Relaxed structures: Cmc21 Ca3Ti2O7(100) on I-4 ZnAl2Se4(100)

2 cells of Ca3Ti2O7(100) on 1 of ZnAl2Se4(100), with [001] along [010]; the film is strained by +2.0% and +0.5% in the plane and −0.9% along its normal. The learned potential PET-MAD placed the film on the substrate, for up to three pairs of terminations. DFT then relaxed up to 6 Å on each side of the interface, with the rest of the substrate held and the rest of the film rigid, and the same atoms of each slab alone.

The interface (14 Al, 24 Ca, 56 O, 28 Se, 16 Ti and 7 Zn atoms), relaxed in r2SCAN+rVV10:
145
Lattice="5.5429 0 0 0 10.8518 0 0 0 53.76" pbc="T T F"
Se 1.463 1.282 7.269
Se 4.113 4.137 7.38
Al 2.74 2.65 8.612
Zn 0.349 0.457 9.101
Al 5.171 4.981 9.202
Se 4.135 6.881 10.157
Se 1.454 9.416 10.211
Se 4.095 1.47 10.308
Se 1.417 3.954 10.275
Al 0.011 8.152 11.64
Al 2.786 10.835 11.626
Zn 2.758 5.45 11.658
Se 1.373 1.414 12.956
Se 4.231 3.991 13.008
Se 4.083 9.417 13.043
Se 1.403 6.86 13.1
Zn 0 0 14.411
Al 2.771 2.713 14.411
Al 0 5.426 14.411
Se 4.14 6.86 15.723
Se 1.312 3.991 15.815
Se 1.46 9.417 15.78
Se 4.175 1.435 15.871
Al 2.771 0 17.183
Zn 2.771 5.426 17.183
Al 0 8.139 17.183
Se 1.368 1.435 18.495
Se 4.231 3.991 18.551
Se 1.403 6.86 18.642
Se 4.083 9.417 18.586
Zn 0 0 19.954
Al 2.771 2.713 19.954
Al 0 5.426 19.954
Se 4.142 6.89 21.241
Se 1.45 9.406 21.31
Se 4.169 1.409 21.413
Se 1.312 4.007 21.363
Zn 2.777 5.491 22.688
Al 5.531 8.152 22.726
Al 2.757 10.819 22.733
Se 4.109 3.955 24.033
Se 1.455 1.444 24.064
Se 1.397 6.892 24.214
Se 4.077 9.396 24.165
Al 0.35 4.964 25.117
Zn 5.238 0.389 25.284
Al 2.817 2.673 25.719
Se 1.425 4.128 26.942
Se 4.121 1.318 27.079
O 2.918 3.42 29.362
O 0.105 5.381 29.36
O 2.905 8.659 29.359
O 0.177 10.596 29.356
Ca 2.459 0.064 29.541
Ca 5.21 3.092 29.539
Ca 2.438 5.647 29.607
Ca 5.203 8.391 29.6
O 3.912 1.345 30.863
O 1.135 1.831 30.869
O 3.891 6.758 31.008
O 1.122 7.269 30.997
Ti 5.438 0.227 31.152
Ti 2.655 2.94 31.164
Ti 5.429 5.651 31.229
Ti 2.66 8.373 31.221
O 4.408 4.068 31.521
O 1.614 4.525 31.511
O 4.394 9.502 31.507
O 1.647 9.959 31.526
Ca 2.979 0.209 33.136
O 5.432 0.635 33.102
O 2.66 2.532 33.102
Ca 0.192 2.958 33.136
Ca 2.96 5.634 33.144
O 5.445 6.063 33.139
O 2.672 7.965 33.139
Ca 0.188 8.402 33.141
O 4.363 4.102 34.728
O 1.594 4.495 34.724
O 4.363 9.528 34.728
O 1.594 9.92 34.724
Ti 5.45 0.235 35.039
Ti 2.674 2.958 35.034
Ti 5.45 5.661 35.039
Ti 2.674 8.384 35.034
O 3.946 1.368 35.287
O 1.172 1.796 35.286
O 3.946 6.794 35.287
O 1.172 7.222 35.286
Ca 2.502 0.188 36.718
Ca 5.261 2.992 36.718
Ca 2.502 5.614 36.718
Ca 5.261 8.418 36.718
O 2.878 3.303 36.919
O 0.12 5.284 36.919
O 2.878 8.729 36.919
O 0.12 10.71 36.919
O 2.877 0.591 38.93
O 0.121 2.57 38.929
O 2.877 6.017 38.93
O 0.121 7.996 38.929
Ca 5.262 0.282 39.13
Ca 2.5 2.903 39.131
Ca 5.262 5.708 39.13
Ca 2.5 8.329 39.131
O 3.946 4.083 40.56
O 1.169 4.51 40.562
O 3.946 9.509 40.56
O 1.169 9.936 40.562
Ti 2.677 0.249 40.814
Ti 5.451 2.953 40.81
Ti 2.677 5.675 40.814
Ti 5.451 8.379 40.81
O 4.361 1.389 41.121
O 1.591 1.78 41.125
O 4.361 6.815 41.121
O 1.591 7.206 41.125
Ca 0.179 0.253 42.705
Ca 2.953 2.929 42.706
O 5.438 3.346 42.721
O 2.667 5.249 42.721
Ca 0.179 5.679 42.705
Ca 2.953 8.355 42.706
O 5.438 8.771 42.721
O 2.667 10.675 42.721
O 4.399 1.361 44.335
O 1.628 1.811 44.333
O 4.399 6.787 44.335
O 1.628 7.237 44.333
Ti 2.659 0.234 44.658
Ti 5.431 2.947 44.66
Ti 2.659 5.66 44.658
Ti 5.431 8.373 44.66
O 3.909 4.056 44.913
O 1.139 4.539 44.912
O 3.909 9.482 44.913
O 1.139 9.965 44.912
Ca 5.211 0.332 46.259
Ca 2.437 2.845 46.263
Ca 5.211 5.758 46.259
Ca 2.437 8.271 46.263
O 2.913 0.607 46.486
O 0.143 2.562 46.486
O 2.913 6.033 46.486
O 0.143 7.988 46.486

The strained slab of Cmc21 Ca3Ti2O7(100) alone (24 Ca, 56 O and 16 Ti atoms), relaxed in r2SCAN+rVV10:
96
Lattice="5.5429 0 0 0 10.8518 0 0 0 30.24" pbc="T T F"
O 2.912 3.323 6.558
O 0.141 5.265 6.557
O 2.912 8.749 6.558
O 0.141 10.691 6.557
Ca 2.434 0.123 6.779
Ca 5.205 3.04 6.779
Ca 2.434 5.549 6.779
Ca 5.205 8.466 6.779
O 3.893 1.33 8.131
O 1.122 1.832 8.13
O 3.893 6.755 8.131
O 1.122 7.258 8.13
Ti 5.426 0.227 8.386
Ti 2.654 2.938 8.387
Ti 5.426 5.652 8.386
Ti 2.654 8.364 8.387
O 4.402 4.065 8.715
O 1.631 4.523 8.716
O 4.402 9.491 8.715
O 1.631 9.949 8.716
Ca 2.963 0.204 10.339
O 5.435 0.631 10.319
O 2.663 2.529 10.32
Ca 0.186 2.962 10.339
Ca 2.963 5.63 10.339
O 5.435 6.057 10.319
O 2.663 7.955 10.32
Ca 0.186 8.388 10.339
O 4.359 4.096 11.925
O 1.59 4.489 11.921
O 4.359 9.522 11.925
O 1.59 9.915 11.921
Ti 5.446 0.229 12.236
Ti 2.67 2.953 12.231
Ti 5.446 5.655 12.236
Ti 2.67 8.379 12.231
O 3.942 1.362 12.485
O 1.168 1.79 12.483
O 3.942 6.788 12.485
O 1.168 7.216 12.483
Ca 2.498 0.182 13.915
Ca 5.257 2.986 13.915
Ca 2.498 5.608 13.915
Ca 5.257 8.412 13.915
O 2.874 3.298 14.116
O 0.116 5.279 14.116
O 2.874 8.724 14.116
O 0.116 10.704 14.116
O 2.872 0.585 16.127
O 0.117 2.564 16.126
O 2.872 6.011 16.127
O 0.117 7.99 16.126
Ca 5.258 0.277 16.328
Ca 2.496 2.897 16.328
Ca 5.258 5.702 16.328
Ca 2.496 8.323 16.328
O 3.942 4.078 17.758
O 1.165 4.504 17.759
O 3.942 9.504 17.758
O 1.165 9.93 17.759
Ti 2.673 0.243 18.012
Ti 5.447 2.947 18.008
Ti 2.673 5.669 18.012
Ti 5.447 8.373 18.008
O 4.357 1.383 18.318
O 1.587 1.775 18.322
O 4.357 6.809 18.318
O 1.587 7.2 18.322
Ca 0.175 0.248 19.902
Ca 2.949 2.924 19.903
O 5.434 3.34 19.919
O 2.663 5.243 19.918
Ca 0.175 5.674 19.902
Ca 2.949 8.35 19.903
O 5.434 8.766 19.919
O 2.663 10.669 19.918
O 4.395 1.356 21.533
O 1.624 1.805 21.53
O 4.395 6.782 21.533
O 1.624 7.231 21.53
Ti 2.655 0.228 21.856
Ti 5.427 2.941 21.858
Ti 2.655 5.654 21.856
Ti 5.427 8.367 21.858
O 3.905 4.05 22.11
O 1.135 4.534 22.109
O 3.905 9.476 22.11
O 1.135 9.959 22.109
Ca 5.207 0.327 23.457
Ca 2.433 2.839 23.46
Ca 5.207 5.753 23.457
Ca 2.433 8.265 23.46
O 2.909 0.602 23.684
O 0.14 2.557 23.683
O 2.909 6.027 23.684
O 0.14 7.983 23.683
